Relaxed point defects in CsDyZnSe3 (Cmcm)

Each is one defect in a periodic cell, named by the atoms that it adds and removes. Nearby atoms may have rearranged, and its site needn't be the most stable one. Unless it was free, the lattice is the bulk crystal's, which may come from another functional.

Se in place of one Cs atom (Cs7Dy8Se25Zn8, charge -2, atomic moments summing to 0.6 μB), loosely relaxed in r2SCAN+rVV10:
48
Lattice="6.1774 7.8966 0 4.1183 0 10.8751 10.2957 -7.8966 0" pbc="T T T"
Dy 12.301 -0.184 0.016
Dy 10.262 -7.838 0.053
Dy 8.224 -0.04 0.059
Dy 4.113 0.194 0.084
Se 11.045 3.872 0.475
Se 10.2 -2.04 0.704
Se 14.468 -1.969 0.669
Se 8.235 6.221 0.677
Se 6.082 -1.61 0.793
Cs 7.75 -4.126 2.647
Se 12.302 0.696 2.734
Cs 6.488 3.853 2.698
Se 10.197 -7.003 2.788
Cs 12.264 -4.074 2.795
Zn 10.233 -0.738 2.757
Zn 14.378 -0.719 2.758
Zn 2.082 -0.524 2.772
Zn 6.216 -0.403 2.841
Se 8.373 0.94 2.776
Se 4.1 1.058 2.82
Se 14.424 -1.978 4.845
Se 8.284 6.073 4.814
Se 10.197 -1.93 4.869
Se 6.184 -1.77 4.855
Dy 12.313 -0.093 5.461
Dy 16.46 -0.065 5.461
Dy 4.135 0.042 5.475
Dy 8.242 0.074 5.482
Se 12.303 -6.049 6.134
Se 14.372 1.751 6.132
Se 10.369 1.881 6.099
Se 6.178 1.97 6.122
Cs 10.203 -3.895 8.129
Se 16.527 -1.035 8.138
Zn 14.378 0.348 8.125
Cs 8.344 4.069 8.13
Cs 14.327 -3.845 8.215
Se 12.212 -0.983 8.179
Se 8.229 -0.752 8.235
Zn 18.516 0.549 8.191
Zn 6.18 0.713 8.204
Zn 10.314 0.69 8.191
Se 10.348 7.047 8.197
Cs 12.549 4.101 8.468
Se 14.43 1.579 10.173
Se 12.241 -6.101 10.25
Se 6.115 2.02 10.264
Se 10.358 1.978 10.257

Se in place of one Dy atom (Cs8Dy7Se25Zn8, charge +1), relaxed in r2SCAN+rVV10:
48
Lattice="6.1774 7.8966 0 4.1183 0 10.8751 10.2957 -7.8966 0" pbc="T T T"
Dy 4.136 -0.008 0.007
Se 6.141 -1.909 0.646
Se 10.31 -1.916 0.617
Se 14.539 -1.811 0.553
Se 8.103 6.099 0.589
Se 10.284 -7.067 2.55
Cs 8.221 -4.098 2.726
Cs 12.353 -4.098 2.732
Zn 6.171 -0.681 2.746
Zn 10.282 -0.68 2.715
Zn 14.389 -0.652 2.7
Zn 2.063 -0.642 2.732
Se 4.12 0.839 2.744
Se 8.223 0.82 2.718
Se 12.336 0.827 2.692
Cs 6.187 3.796 2.729
Cs 10.277 3.782 2.746
Se 10.288 -1.91 4.802
Se 14.407 -1.902 4.77
Se 8.25 6.01 4.815
Se 6.15 -1.894 4.853
Dy 4.122 0.019 5.444
Dy 8.24 -0.019 5.443
Dy 12.34 -0.014 5.422
Dy 16.457 -0.035 5.412
Se 14.422 1.866 6.021
Se 12.334 -6.035 6.056
Se 6.178 1.873 6.1
Se 10.291 1.881 6.059
Cs 10.301 -3.814 8.122
Cs 14.396 -3.822 8.14
Se 12.353 -0.852 8.148
Se 16.457 -0.865 8.12
Zn 18.507 0.617 8.136
Zn 10.299 0.653 8.147
Zn 14.405 0.651 8.125
Cs 8.23 4.071 8.132
Cs 12.356 4.066 8.139
Se 8.246 -0.858 8.173
Zn 6.199 0.627 8.172
Se 10.298 7.045 8.325
Se 10.275 1.885 10.246
Se 14.434 1.881 10.225
Se 12.473 -6.122 10.28
Se 6.047 1.789 10.316
Dy 12.349 -0.018 10.871
Dy 16.444 -0.017 10.857
Se 10.288 7.879 10.862

Se in place of one Dy atom (Cs8Dy7Se25Zn8, charge -1), loosely relaxed in r2SCAN+rVV10:
48
Lattice="6.1774 7.8966 0 4.1183 0 10.8751 10.2957 -7.8966 0" pbc="T T T"
Dy 12.433 0.02 0.042
Se 6.147 -1.89 0.577
Se 10.332 -1.866 0.645
Se 8.074 6.132 0.632
Se 14.581 -1.741 0.708
Zn 6.162 -0.613 2.649
Se 4.106 0.892 2.615
Cs 8.231 -4.06 2.673
Cs 12.401 -4.045 2.734
Zn 10.318 -0.613 2.727
Zn 1.89 -0.489 2.718
Se 8.241 0.876 2.69
Cs 6.163 3.839 2.749
Cs 10.253 3.867 2.698
Zn 14.551 -0.49 2.8
Se 12.354 0.905 2.759
Se 10.281 -6.823 3.04
Se 6.204 -1.885 4.69
Se 8.207 6.023 4.729
Se 10.305 -1.876 4.799
Se 14.406 -1.869 4.838
Dy 4.104 0.007 5.331
Dy 8.222 -0.004 5.412
Dy 12.374 0.01 5.453
Dy 16.494 0.003 5.532
Se 6.194 1.875 6.03
Se 12.388 -6.014 6.138
Se 10.29 1.882 6.069
Se 14.392 1.892 6.172
Se 10.314 6.825 7.821
Cs 14.43 -3.837 8.126
Se 8.242 -0.903 8.104
Zn 6.042 0.492 8.067
Zn 18.707 0.492 8.145
Zn 10.278 0.615 8.139
Cs 8.196 4.047 8.139
Cs 10.347 -3.866 8.171
Se 12.356 -0.876 8.174
Se 16.489 -0.888 8.245
Zn 14.431 0.615 8.21
Cs 12.363 4.063 8.196
Se 12.526 -6.133 10.232
Se 6.017 1.733 10.163
Se 10.264 1.87 10.219
Se 14.446 1.886 10.286
Dy 8.166 -0.019 10.82
Dy 12.355 -0.001 10.87
Se 10.295 7.888 10.872

Se in place of one Dy atom (Cs8Dy7Se25Zn8, charge -3), loosely relaxed in r2SCAN+rVV10:
48
Lattice="6.1774 7.8966 0 4.1183 0 10.8751 10.2957 -7.8966 0" pbc="T T T"
Se 6.255 -1.803 0.602
Se 10.304 -1.84 0.617
Se 8.525 5.894 0.627
Se 13.839 -2.375 1.266
Cs 8.267 -4.125 2.497
Zn 1.999 -0.688 2.566
Cs 6.251 3.882 2.599
Zn 6.198 -0.57 2.673
Zn 10.356 -0.613 2.681
Se 16.382 0.654 2.666
Se 4.134 0.917 2.69
Se 8.292 0.923 2.709
Se 12.403 0.858 2.75
Cs 10.416 3.831 2.7
Zn 14.411 -0.74 2.911
Cs 12.043 -4.375 3.02
Se 6.231 -1.842 4.747
Se 8.289 6.033 4.742
Se 10.275 -1.835 4.79
Se 14.395 -1.936 5.032
Dy 4.13 0.04 5.405
Dy 16.493 -0.005 5.401
Dy 8.234 0.075 5.428
Dy 12.381 0.013 5.452
Se 6.2 1.957 5.985
Se 12.347 -6.004 6.105
Se 10.356 1.914 6.07
Se 14.41 1.923 6.061
Cs 8.281 4.146 7.885
Cs 10.24 -3.755 8.1
Se 8.264 -0.777 8.113
Se 16.479 -0.821 8.126
Se 4.243 -0.694 8.057
Se 12.369 -0.832 8.165
Zn 10.329 0.679 8.174
Zn 14.467 0.664 8.152
Zn 6.172 0.822 8.212
Cs 14.456 -3.82 8.31
Zn 18.656 0.713 8.281
Cs 12.335 4.206 8.341
Se 12.206 -5.77 10.183
Se 10.373 1.925 10.236
Se 14.516 1.86 10.25
Se 6.4 2.1 10.194
Se 9.077 6.386 10.428
Dy 16.812 -0.095 10.838
Dy 8.166 0.077 10.847
Dy 12.431 0.062 10.865

Se in place of one Dy atom (Cs8Dy7Se25Zn8, charge -5), relaxed in r2SCAN+rVV10:
48
Lattice="6.1774 7.8966 0 4.1183 0 10.8751 10.2957 -7.8966 0" pbc="T T T"
Dy 12.722 0.006 -0.001
Se 6.207 -1.808 0.545
Se 10.282 -1.825 0.627
Se 8.417 5.858 0.606
Se 13.78 -2.497 1.156
Cs 8.348 -4.139 2.539
Zn 1.997 -0.743 2.595
Zn 6.22 -0.529 2.573
Zn 10.387 -0.541 2.627
Cs 6.185 3.841 2.648
Cs 10.478 3.827 2.559
Zn 14.492 -0.884 2.712
Se 4.104 0.863 2.674
Se 8.305 0.988 2.673
Se 16.442 0.629 2.834
Se 12.457 0.866 2.757
Cs 12.102 -4.4 3.247
Se 6.366 -1.84 4.572
Se 10.281 -1.769 4.727
Se 8.333 5.938 4.765
Se 14.393 -1.961 4.999
Dy 4.22 -0.081 5.43
Dy 12.402 0.001 5.417
Dy 8.237 0.137 5.407
Dy 16.55 -0.169 5.521
Se 14.467 1.817 6.022
Se 6.205 1.956 6.007
Se 10.364 1.956 6.058
Se 12.45 -6.188 6.304
Cs 10.17 -3.689 7.691
Se 4.68 -1.212 7.731
Se 12.322 -0.851 8.122
Se 8.33 -0.791 8.066
Zn 10.311 0.689 8.146
Se 16.359 -0.88 8.21
Zn 6.112 0.647 8.167
Zn 14.433 0.59 8.167
Cs 12.545 3.93 8.258
Cs 14.471 -3.805 8.388
Cs 8.425 4.469 8.63
Zn 12.484 -6.677 8.68
Se 6.334 1.967 10.134
Se 11.58 -5.09 10.245
Se 14.41 1.831 10.227
Se 10.329 1.907 10.234
Se 19.48 -0.217 10.273
Dy 8.12 0.011 10.826
Dy 12.391 0.019 10.848

Se in place of one Dy atom (Cs8Dy7Se25Zn8, charge -2, atomic moments summing to 0.7 μB), relaxed in r2SCAN+rVV10:
48
Lattice="6.1774 7.8966 0 4.1183 0 10.8751 10.2957 -7.8966 0" pbc="T T T"
Se 6.153 6.072 0.025
Se 6.167 -1.863 0.621
Se 10.301 -1.855 0.629
Se 14.003 -2.08 0.737
Se 8.621 5.822 0.727
Cs 8.271 -4.134 2.574
Zn 2.02 -0.617 2.64
Zn 14.422 -0.653 2.67
Zn 6.165 -0.611 2.689
Zn 10.294 -0.618 2.7
Se 16.44 0.756 2.651
Se 4.131 0.905 2.688
Se 8.236 0.892 2.703
Se 12.34 0.876 2.724
Cs 6.167 3.826 2.742
Cs 12.226 -4.207 2.811
Cs 10.374 3.785 2.894
Se 10.259 -1.854 4.79
Se 14.385 -1.89 4.812
Se 6.201 -1.835 4.783
Se 8.258 6.049 4.779
Dy 12.362 -0.004 5.414
Dy 16.474 0.034 5.354
Dy 4.11 0.07 5.414
Dy 8.214 0.061 5.443
Se 12.324 -5.964 6.06
Se 10.316 1.908 6.087
Se 14.379 1.911 6.061
Se 6.203 1.957 6.057
Se 4.125 -0.722 8.045
Cs 10.243 -3.792 8.138
Se 12.355 -0.869 8.137
Se 8.23 -0.816 8.132
Se 16.466 -0.814 8.132
Zn 14.413 0.655 8.139
Zn 10.302 0.64 8.156
Zn 18.587 0.724 8.214
Zn 6.105 0.755 8.228
Cs 8.294 4.182 8.198
Cs 12.299 4.186 8.219
Cs 14.438 -3.833 8.262
Se 12.239 -5.891 10.218
Se 10.361 1.889 10.229
Se 14.35 1.919 10.219
Se 6.297 2.01 10.237
Dy 8.195 0.146 10.818
Dy 16.502 0.149 10.806
Dy 12.356 -0.017 10.866

Se in place of one Dy atom (Cs8Dy7Se25Zn8, charge -4, atomic moments summing to 0.6 μB), loosely relaxed in r2SCAN+rVV10:
48
Lattice="6.1774 7.8966 0 4.1183 0 10.8751 10.2957 -7.8966 0" pbc="T T T"
Dy 4.059 -0.014 0.033
Dy 8.266 -0.047 0.011
Dy 12.668 0.097 0.025
Se 6.223 -1.853 0.64
Se 10.359 -1.84 0.618
Se 8.423 5.874 0.655
Se 14.123 -2.257 0.824
Cs 8.358 -4.175 2.525
Zn 2.045 -0.727 2.643
Zn 10.374 -0.559 2.634
Cs 6.212 3.818 2.609
Cs 10.454 3.794 2.639
Zn 14.555 -0.849 2.672
Zn 6.226 -0.6 2.693
Se 8.299 0.922 2.715
Cs 12.255 -4.281 2.819
Se 16.498 0.692 2.809
Se 4.154 0.831 2.76
Se 12.466 0.837 2.772
Se 6.335 -1.916 4.72
Se 10.301 -1.836 4.687
Se 8.318 5.925 4.797
Se 14.43 -1.997 4.896
Dy 12.419 -0.071 5.427
Dy 16.542 -0.123 5.445
Dy 4.217 -0.121 5.549
Dy 8.25 0.073 5.458
Se 12.416 -6.086 6.148
Se 14.428 1.792 6.056
Se 6.213 1.896 6.096
Se 10.39 1.879 6.091
Cs 10.13 -3.676 7.57
Se 10.613 6.793 8.014
Se 12.372 -0.934 8.149
Se 8.319 -0.832 8.136
Se 16.459 -0.837 8.213
Zn 10.35 0.615 8.18
Zn 14.423 0.591 8.191
Cs 8.337 4.197 8.228
Zn 6.119 0.604 8.276
Cs 12.487 4.026 8.312
Zn 18.262 1.041 8.388
Cs 14.409 -3.967 8.511
Se 11.361 -5.099 10.183
Se 10.373 1.853 10.249
Se 6.468 1.988 10.198
Se 14.337 1.802 10.261
Se 13.326 -7.193 10.371

Se in place of one Zn atom (Cs8Dy8Se25Zn7, charge +2), loosely relaxed in r2SCAN+rVV10:
48
Lattice="6.1774 7.8966 0 4.1183 0 10.8751 10.2957 -7.8966 0" pbc="T T T"
Se 6.17 -1.925 0.591
Se 14.407 -1.905 0.607
Se 8.237 5.964 0.622
Se 10.309 -1.807 0.816
Se 10.332 -7.069 2.73
Cs 12.426 -4.159 2.707
Cs 8.248 -4.066 2.712
Zn 6.015 -0.788 2.714
Zn 14.571 -0.763 2.726
Zn 2.06 -0.692 2.715
Se 10.297 -0.356 2.718
Se 4.091 0.808 2.707
Se 7.923 0.862 2.703
Se 12.653 0.878 2.738
Cs 6.138 3.839 2.71
Cs 10.265 3.759 2.72
Se 10.322 -1.815 4.61
Se 6.172 -1.933 4.826
Se 8.225 5.968 4.808
Se 14.41 -1.895 4.851
Dy 4.075 -0.04 5.437
Dy 16.519 -0.022 5.447
Dy 8.088 0.069 5.489
Dy 12.512 0.113 5.517
Se 10.292 1.843 5.979
Se 12.347 -6.008 6.071
Se 6.12 1.897 6.057
Se 14.49 1.931 6.145
Cs 14.43 -3.824 8.05
Se 8.228 -0.874 8.109
Zn 10.257 0.647 8.091
Cs 8.23 4.089 8.107
Se 12.362 -0.863 8.154
Se 16.485 -0.848 8.205
Zn 6.14 0.65 8.151
Zn 14.451 0.662 8.226
Zn 18.575 0.668 8.155
Cs 12.325 4.08 8.168
Se 10.291 7.032 8.155
Cs 10.295 -3.841 8.304
Se 12.441 -5.962 10.243
Se 6.182 1.882 10.229
Se 10.229 1.904 10.175
Se 14.408 1.844 10.35
Dy 12.194 0.087 10.803
Dy 16.636 0.101 10.821
Dy 4.165 -0.033 10.873
Dy 8.191 -0.03 10.86

Cs in place of one Se atom (Cs9Dy8Se23Zn8, charge +1), loosely relaxed in r2SCAN+rVV10:
48
Lattice="6.1774 7.8966 0 4.1183 0 10.8751 10.2957 -7.8966 0" pbc="T T T"
Dy 4.146 -0.071 0.027
Dy 6.175 7.837 0.027
Dy 8.194 0.255 0.11
Dy 12.366 0.276 0.113
Se 14.23 -1.826 0.642
Se 6.354 -1.867 0.67
Se 8.225 5.982 0.65
Zn 10.297 -0.657 2.298
Se 10.308 -7.026 2.735
Zn 14.368 -0.53 2.693
Se 4.109 0.788 2.743
Cs 6.122 3.837 2.658
Cs 10.297 3.842 2.745
Zn 2.038 -0.674 2.751
Zn 6.228 -0.637 2.768
Se 8.152 0.978 2.803
Se 12.407 1.004 2.805
Cs 12.463 -4.164 3.017
Cs 8.206 -4.094 3.08
Se 10.349 -1.801 4.651
Se 14.402 -1.823 4.732
Se 6.19 -1.909 4.849
Se 8.189 5.968 4.833
Dy 4.121 -0.09 5.446
Dy 8.294 -0.022 5.414
Dy 12.329 0.036 5.453
Dy 16.44 -0.033 5.479
Se 6.19 1.807 6.042
Se 12.314 -6.11 6.084
Se 10.306 1.88 6.14
Se 14.432 1.884 6.131
Cs 14.421 -3.841 7.406
Cs 10.287 -3.755 8.093
Cs 8.213 4.076 8.131
Se 8.255 -0.86 8.179
Zn 6.177 0.629 8.153
Zn 10.308 0.633 8.214
Zn 18.518 0.578 8.191
Zn 14.411 0.692 8.227
Cs 12.342 4.108 8.157
Se 10.281 7.015 8.19
Se 16.408 -0.864 8.296
Se 12.416 -0.846 8.292
Se 12.399 -5.956 10.214
Se 6.197 1.829 10.267
Se 10.234 1.942 10.275
Se 14.412 2.036 10.26
Cs 14.469 -3.271 10.871

Cs in place of one Se atom (Cs9Dy8Se23Zn8, charge +3), loosely relaxed in r2SCAN+rVV10:
48
Lattice="6.1774 7.8966 0 4.1183 0 10.8751 10.2957 -7.8966 0" pbc="T T T"
Dy 0.064 -0.03 0.005
Dy 4.061 -0.05 0.016
Cs 10.447 -2.941 0.225
Se 6.32 -1.877 0.605
Se 14.24 -1.791 0.586
Se 8.212 5.978 0.623
Se 10.291 -7.036 2.724
Zn 6.163 -0.766 2.747
Zn 2.035 -0.683 2.73
Zn 14.429 -0.634 2.696
Se 4.139 0.757 2.717
Se 8.175 0.844 2.713
Se 12.375 0.9 2.729
Cs 6.151 3.819 2.651
Cs 10.265 3.846 2.694
Cs 12.535 -4.233 3.02
Cs 8.165 -4.169 3.123
Zn 10.289 -0.143 3.169
Se 10.34 -1.912 4.723
Se 6.143 -1.969 4.84
Se 14.431 -1.863 4.76
Se 8.191 5.966 4.8
Dy 4.098 -0.095 5.429
Dy 8.161 -0.096 5.507
Dy 16.478 -0.035 5.458
Dy 12.422 -0.034 5.558
Se 12.329 -6.08 6.047
Se 6.179 1.801 5.984
Se 10.29 1.783 5.993
Se 14.424 1.845 6.165
Cs 14.467 -3.86 7.522
Cs 8.213 4.098 7.976
Cs 10.249 -3.794 8.133
Zn 10.221 0.624 8.11
Zn 18.611 0.636 8.136
Zn 6.15 0.668 8.129
Cs 12.316 4.07 8.121
Se 8.204 -0.887 8.179
Zn 14.431 0.632 8.248
Se 10.302 7.028 8.174
Se 12.374 -0.883 8.281
Se 16.489 -0.827 8.296
Se 12.561 -5.8 10.139
Se 10.109 2.005 10.142
Se 6.186 1.903 10.227
Se 14.392 1.812 10.376
Dy 12.054 0.329 10.828
Dy 16.765 0.431 10.83

Cs in place of one Se atom (Cs9Dy8Se23Zn8, charge -1), loosely relaxed in r2SCAN+rVV10:
48
Lattice="6.1774 7.8966 0 4.1183 0 10.8751 10.2957 -7.8966 0" pbc="T T T"
Dy 4.109 -0.139 0.048
Dy 12.381 -0.145 0
Dy 6.177 7.6 0.165
Se 10.254 -1.944 0.601
Se 8.309 5.834 0.589
Se 14.349 -2.051 0.685
Se 6.211 -1.987 0.704
Cs 10.325 -5.121 1.615
Zn 10.251 -0.739 2.716
Zn 1.722 -0.4 2.655
Zn 14.771 -0.292 2.69
Se 4.196 0.837 2.694
Se 8.228 0.794 2.723
Se 12.215 0.765 2.699
Cs 6.274 3.797 2.723
Cs 10.189 3.784 2.724
Zn 6.162 -0.663 2.752
Cs 7.655 -4.104 3.322
Cs 12.936 -3.977 3.301
Se 10.275 -1.976 4.81
Se 8.258 6 4.78
Se 6.108 -1.815 4.917
Se 14.502 -1.811 4.929
Dy 16.514 0.031 5.148
Dy 4.046 -0.013 5.405
Dy 12.386 -0.048 5.393
Dy 8.247 -0.006 5.454
Se 12.325 -6.003 6.085
Se 6.179 1.86 6.054
Se 10.32 1.852 6.074
Se 14.428 1.864 6.116
Cs 14.439 -3.838 8.102
Se 8.268 -0.931 8.137
Se 12.349 -0.908 8.145
Se 16.469 -0.897 8.059
Zn 6.161 0.519 8.089
Zn 18.513 0.512 8.104
Zn 10.3 0.594 8.153
Zn 14.445 0.567 8.162
Cs 8.211 4.048 8.156
Cs 12.341 4.026 8.241
Se 10.283 6.972 8.158
Cs 10.3 -3.881 8.265
Se 12.353 -6.167 10.182
Se 6.21 1.714 10.16
Se 10.27 1.802 10.252
Se 14.43 1.793 10.264
Dy 12.337 -0.051 10.865

Cs in place of one Se atom (Cs9Dy8Se23Zn8, charge +2, atomic moments summing to 0.4 μB), relaxed in r2SCAN+rVV10:
48
Lattice="6.1774 7.8966 0 4.1183 0 10.8751 10.2957 -7.8966 0" pbc="T T T"
Dy 4.108 -0.076 0.023
Dy 8.089 0.299 0.038
Dy 12.501 0.376 0.035
Dy 6.201 7.839 0.018
Cs 10.412 -3.188 0.069
Se 6.358 -1.864 0.641
Se 14.212 -1.805 0.621
Se 8.216 5.975 0.643
Zn 10.295 -0.447 2.622
Se 10.29 -7.034 2.724
Zn 2.032 -0.681 2.745
Zn 14.378 -0.573 2.7
Se 4.127 0.766 2.728
Cs 6.134 3.828 2.668
Cs 10.284 3.855 2.747
Zn 6.212 -0.689 2.76
Se 8.19 0.928 2.767
Se 12.37 0.969 2.777
Cs 12.522 -4.229 3.051
Cs 8.166 -4.134 3.082
Se 10.344 -1.841 4.643
Se 6.194 -1.922 4.85
Se 14.391 -1.836 4.754
Se 8.184 5.964 4.824
Dy 4.111 -0.098 5.438
Dy 8.26 -0.035 5.456
Dy 12.35 0.023 5.497
Dy 16.448 -0.035 5.468
Se 6.188 1.801 6.015
Se 12.32 -6.103 6.072
Se 10.298 1.863 6.106
Se 14.418 1.873 6.123
Cs 14.425 -3.851 7.471
Cs 10.28 -3.775 8.103
Zn 6.171 0.632 8.137
Cs 8.213 4.086 8.088
Cs 12.335 4.102 8.146
Se 8.243 -0.875 8.177
Zn 10.271 0.637 8.183
Zn 18.554 0.593 8.167
Zn 14.41 0.677 8.219
Se 10.288 7.014 8.184
Se 12.395 -0.851 8.287
Se 16.429 -0.841 8.307
Se 12.48 -5.89 10.178
Se 6.19 1.843 10.248
Se 10.181 1.957 10.244
Se 14.402 1.961 10.293

Cs in place of one Dy atom (Cs9Dy7Se24Zn8, charge -2), relaxed in r2SCAN+rVV10:
48
Lattice="6.1774 7.8966 0 4.1183 0 10.8751 10.2957 -7.8966 0" pbc="T T T"
Dy 12.366 -0.001 0.046
Se 6.225 -1.878 0.604
Se 10.235 -1.885 0.645
Se 14.057 -2.102 0.832
Se 8.597 5.809 0.782
Cs 8.232 -4.135 2.625
Se 4.129 0.922 2.625
Cs 6.18 3.881 2.641
Zn 2.049 -0.669 2.705
Zn 6.18 -0.607 2.659
Zn 10.29 -0.63 2.705
Se 8.248 0.905 2.696
Cs 12.231 -4.186 2.829
Zn 14.403 -0.743 2.783
Se 12.354 0.848 2.778
Cs 10.402 3.774 2.854
Se 16.42 0.803 2.986
Se 6.21 -1.835 4.742
Se 10.256 -1.879 4.784
Se 8.272 6.011 4.81
Se 14.378 -1.966 4.912
Dy 4.119 0.096 5.317
Dy 8.228 0.054 5.406
Dy 16.472 -0.081 5.542
Dy 12.364 -0.043 5.461
Se 6.215 1.977 5.956
Se 12.315 -5.998 6.06
Se 14.386 1.847 6.126
Se 10.335 1.891 6.081
Se 4.172 -0.803 7.868
Cs 10.201 -3.771 8.033
Cs 8.349 4.183 8.049
Se 8.239 -0.84 8.088
Zn 6.182 0.749 8.083
Cs 14.408 -3.871 8.234
Se 12.343 -0.893 8.17
Se 16.468 -0.912 8.234
Zn 10.301 0.642 8.159
Zn 14.417 0.611 8.206
Zn 18.548 0.677 8.161
Cs 12.361 4.14 8.237
Se 6.513 2.088 10.049
Se 12.022 -5.815 10.096
Se 10.352 1.896 10.22
Se 14.373 1.886 10.26
Dy 8.229 0.006 10.819
Dy 12.355 0.007 10.871
Cs 10.294 7.865 10.868

Cs in place of one Dy atom (Cs9Dy7Se24Zn8, charge -1, atomic moments summing to 0.7 μB), relaxed in r2SCAN+rVV10:
48
Lattice="6.1774 7.8966 0 4.1183 0 10.8751 10.2957 -7.8966 0" pbc="T T T"
Dy 12.315 -0.004 0.048
Se 6.22 -1.894 0.61
Se 10.234 -1.907 0.656
Se 14.053 -2.088 0.817
Se 8.61 5.829 0.77
Se 4.137 0.921 2.62
Cs 8.232 -4.145 2.687
Zn 2.057 -0.656 2.715
Zn 6.18 -0.607 2.671
Zn 10.284 -0.638 2.725
Se 8.248 0.896 2.688
Cs 6.188 3.878 2.684
Zn 14.397 -0.736 2.791
Se 12.342 0.839 2.77
Cs 12.241 -4.197 2.872
Cs 10.388 3.77 2.894
Se 16.422 0.794 2.98
Se 6.207 -1.829 4.749
Se 10.258 -1.874 4.801
Se 8.279 6.014 4.807
Se 14.373 -1.961 4.912
Dy 4.12 0.098 5.317
Dy 8.228 0.053 5.407
Dy 16.472 -0.086 5.544
Dy 12.364 -0.043 5.46
Se 6.215 1.97 5.959
Se 12.313 -6.002 6.056
Se 14.386 1.84 6.117
Se 10.336 1.883 6.068
Se 4.169 -0.795 7.871
Cs 10.212 -3.766 7.99
Cs 8.336 4.193 8.01
Se 8.251 -0.829 8.096
Zn 10.309 0.648 8.144
Zn 6.186 0.741 8.077
Zn 18.541 0.663 8.148
Cs 14.404 -3.868 8.19
Se 12.346 -0.885 8.179
Se 16.459 -0.911 8.243
Zn 14.416 0.614 8.193
Cs 12.364 4.15 8.173
Se 12.014 -5.838 10.108
Se 6.51 2.079 10.062
Se 10.355 1.918 10.213
Se 14.376 1.904 10.254
Dy 8.277 0.018 10.816
Dy 12.356 0.008 10.87
Cs 10.296 7.861 10.869

Dy in place of one Se atom (Cs8Dy9Se23Zn8, charge +1), loosely relaxed in r2SCAN+rVV10:
48
Lattice="6.1774 7.8966 0 4.1183 0 10.8751 10.2957 -7.8966 0" pbc="T T T"
Dy 12.291 0.085 0.052
Se 6.166 -1.921 0.605
Se 10.257 -1.832 0.625
Se 14.339 -1.822 0.692
Se 8.07 6.344 0.939
Dy 11.853 -6.851 2.348
Cs 8.261 -4.141 2.676
Zn 6.286 -0.706 2.69
Zn 10.274 -0.551 2.722
Zn 15.149 -0.28 2.657
Se 4.265 0.903 2.718
Se 8.204 0.891 2.717
Se 12.33 0.907 2.706
Cs 6.112 3.758 2.688
Cs 10.29 3.793 2.696
Cs 12.383 -3.607 2.77
Zn 7.752 6.536 3.424
Se 6.224 -1.942 4.749
Se 14.42 -1.812 4.665
Se 10.249 -1.824 4.813
Dy 4.06 -0.2 5.323
Se 8.385 5.437 5.338
Dy 8.186 0.048 5.445
Dy 12.347 0.06 5.376
Dy 16.416 -0.163 5.517
Se 12.28 -6.1 5.713
Se 14.465 1.857 6.024
Se 10.241 1.897 6.082
Se 6.039 1.793 6.153
Cs 14.33 -3.772 7.927
Cs 10.234 -3.767 8.045
Zn 18.431 0.647 7.963
Cs 12.299 4.072 8.035
Se 12.327 -0.821 8.132
Zn 10.276 0.663 8.149
Zn 14.381 0.674 8.146
Se 10.221 6.988 8.055
Se 16.418 -0.857 8.198
Se 8.164 -0.832 8.196
Zn 6.082 0.599 8.243
Cs 8.086 3.993 8.474
Se 12.288 -5.955 10.026
Se 14.357 1.948 10.214
Se 10.253 1.884 10.264
Se 5.995 1.874 10.494
Dy 20.291 -0.086 10.609
Dy 12.349 0.028 10.845
Dy 8.304 -0.059 10.868

Dy in place of one Se atom (Cs8Dy9Se23Zn8, charge +3), loosely relaxed in r2SCAN+rVV10:
48
Lattice="6.1774 7.8966 0 4.1183 0 10.8751 10.2957 -7.8966 0" pbc="T T T"
Dy 12.233 -0.1 0.044
Se 10.14 -1.935 0.637
Se 14.346 -1.956 0.661
Se 6.004 -1.875 0.696
Se 8.376 6.13 0.923
Dy 1.575 0.344 2.566
Cs 10.442 3.391 2.576
Cs 8.222 -4.228 2.725
Zn 10.246 -0.698 2.731
Zn 6.406 -0.562 2.661
Zn 14.917 -0.426 2.699
Se 12.389 0.674 2.711
Se 8.25 0.908 2.719
Se 4.251 1.115 2.703
Cs 12.308 -3.805 2.776
Cs 6.266 3.927 2.785
Zn 3.911 -1.448 2.875
Se 5.804 -1.84 4.619
Se 8.201 6.324 4.583
Se 10.086 -1.884 4.848
Se 14.357 -1.893 4.767
Dy 12.254 -0.07 5.41
Dy 8.18 0.101 5.453
Dy 4.068 0.327 5.504
Dy 16.19 -0.047 5.579
Se 12.095 -5.943 5.863
Se 10.21 1.907 6.036
Se 14.261 1.875 6.072
Se 6.135 2.006 6.244
Zn 18.314 0.692 8.021
Se 10.169 7.068 8.035
Cs 10.133 -3.778 8.141
Zn 10.246 0.707 8.131
Cs 12.284 4.107 8.129
Cs 14.255 -3.777 8.188
Se 12.223 -0.867 8.158
Se 16.363 -0.901 8.155
Se 8.095 -0.779 8.166
Zn 14.272 0.636 8.162
Zn 6.043 0.687 8.29
Cs 8.152 4.091 8.283
Se 12.189 -6.039 10.143
Se 14.349 1.851 10.24
Se 10.281 1.954 10.229
Se 5.907 1.775 10.609
Dy 20.216 -0.099 10.653
Dy 12.309 0.004 10.831
Dy 8.283 0.128 10.774
